Relaxed surfaces of Bi3Ga5O12 (Ia-3d)

Miller indices refer to the conventional cell with roughly a = 12.7 Å. A slab's termination, or an adsorbate's site, needn't be the most stable one. Unless it was free, the lattice is the bulk crystal's, which may come from another functional.

A (110) slab (12 Bi, 20 Ga and 48 O atoms), relaxed in r2SCAN with the first 23 atoms held:
80
Lattice="10.8547 0 0 -3.6182 10.2339 0 0 0 23.3228" pbc="T T F"
O 7.535 5.135 6.228
O 4.608 1.317 6.437
O -2.792 8.821 6.407
Bi 6.535 7.084 6.52
Bi 6.333 3.209 6.645
Ga 2.956 1.871 6.753
O 2.598 3.606 6.771
O 2.518 6.428 6.823
O -0.691 6.616 6.804
Ga -1.118 8.335 6.752
O -0.806 3.69 6.856
O 7.026 1.226 7.366
Ga -1.795 5.14 7.413
O 5.697 9.053 7.432
O 1.558 0.98 7.47
O 0.229 9.21 7.553
Ga 5.46 0.119 7.661
Ga 3.456 5.083 7.653
Ga 7.223 10.112 7.684
O 4.96 6.487 8.178
O 4.853 3.745 8.319
O 7.786 6.613 8.33
O 7.631 3.627 8.374
Bi 0.558 3.248 8.304
Bi 1.132 6.981 8.256
O 9.915 1.382 8.546
O 2.781 8.874 8.484
Ga 4.538 8.244 8.58
Ga 8.13 1.878 8.69
O -0.702 5.05 9.174
O 2.381 5.175 9.199
O 4.915 0.831 9.33
O -3.087 9.447 9.378
Ga 4.527 2.572 9.783
Ga 8.131 7.698 9.841
Bi 6.404 5.072 9.939
Bi 2.726 0.01 10.107
O 2.823 2.324 10.409
O 4.828 8.59 10.379
O 7.803 1.436 10.462
O -1.055 7.966 10.588
Bi 2.847 9.506 10.85
Bi 10.039 0.835 10.898
Ga -0.895 4.557 10.942
Ga 2.744 5.672 10.89
O -0.016 2.908 10.991
O 5.656 3.195 11.074
O 7.066 6.938 11.102
O 2.083 7.347 11.29
O 8.163 4.265 11.447
O 4.54 5.821 11.377
O 0.378 9.745 11.895
O 1.301 0.684 11.983
Ga 5.528 7.581 12.022
Ga 7.193 2.549 12.098
Ga 1.915 2.609 12.112
O 2.086 4.543 12.156
O -0.518 5.775 12.314
Ga -0.506 7.895 12.422
O 6.341 0.921 12.845
O 3.847 8.579 12.832
O 6.238 9.248 12.761
Ga 4.541 0.962 12.853
O 8.851 1.672 12.92
O 3.468 2.263 13.222
Ga 2.439 7.469 13.207
Bi 4.563 4.742 13.397
Ga -2.905 9.815 13.427
Bi 8.007 5.356 13.522
O 5.891 6.439 13.527
O -1.934 8.337 13.496
O 6.745 3.673 13.578
O 0.942 2.953 13.707
O 0.756 7.695 13.765
Bi 0.77 5.114 14.023
Bi 4.787 10.121 14.093
Ga -0.703 2.375 14.154
O 3.021 6.09 14.222
O -1.344 4.007 14.629
O 10.564 0.608 14.686
